Relaxed structures: CdI2 on PtTe2

In the stack, the two sheets are strained by up to about 3% to share a cell.

The stack (Cd12I24Pt13Te26), relaxed in r2SCAN+rVV10:
75
Lattice="14.5069 0 0 -7.2534 12.5633 0 0 0 24.0862" pbc="T T F"
Te 8.373 0.318 7.029
Te 4.46 1.287 7.032
Te 0.554 2.256 7.034
Te 11.161 3.223 7.03
Te 7.252 4.189 7.027
Te 3.342 5.153 7.031
Te -0.558 6.123 7.032
Te 10.045 7.093 7.032
Te 6.138 8.054 7.034
Te 2.234 9.016 7.032
Te -1.671 9.987 7.033
Te -5.579 10.954 7.037
Te 5.024 11.915 7.035
Pt 0 0 8.411
Pt 10.605 0.966 8.402
Pt 6.697 1.93 8.396
Pt 2.786 2.897 8.406
Pt -1.117 3.869 8.408
Pt 9.485 4.837 8.397
Pt 5.575 5.797 8.401
Pt 1.673 6.764 8.408
Pt -2.23 7.734 8.407
Pt 8.369 8.7 8.409
Pt 4.464 9.662 8.41
Pt 0.562 10.628 8.405
Pt -3.346 11.596 8.409
Te 2.234 0.64 9.785
Te 12.835 1.618 9.78
Te 8.93 2.582 9.757
Te 5.019 3.534 9.766
Te 1.114 4.51 9.786
Te -2.794 5.486 9.776
Te 7.802 6.442 9.769
Te 3.9 7.403 9.783
Te 0.003 8.375 9.788
Te -3.905 9.342 9.786
Te 6.693 10.309 9.787
Te 2.796 11.276 9.779
Te -1.105 12.236 9.772
I 5.132 0.178 13.609
I 12.395 0.159 13.599
I 1.516 2.269 13.595
I 8.768 2.256 13.628
I -2.101 4.345 13.603
I 5.149 4.373 13.616
I 1.52 6.456 13.591
I 8.788 6.451 13.613
I -2.107 8.543 13.593
I 5.152 8.55 13.596
I -5.732 10.641 13.592
I 1.507 10.635 13.6
Cd 0.312 0.17 15.358
Cd 7.563 0.168 15.364
Cd 3.935 2.262 15.364
Cd 11.194 2.264 15.365
Cd 0.311 4.357 15.358
Cd 7.561 4.359 15.369
Cd -3.315 6.453 15.36
Cd 3.936 6.454 15.359
Cd 0.309 8.545 15.357
Cd 7.562 8.549 15.362
Cd -3.321 10.637 15.36
Cd 3.936 10.64 15.36
I 2.725 0.169 17.114
I 9.983 0.168 17.115
I -0.898 2.261 17.113
I 6.353 2.263 17.116
I 2.727 4.357 17.112
I 9.982 4.358 17.115
I -0.899 6.451 17.111
I 6.356 6.454 17.115
I -4.526 8.548 17.113
I 2.729 8.546 17.111
I -0.901 10.64 17.112
I 6.356 10.64 17.113
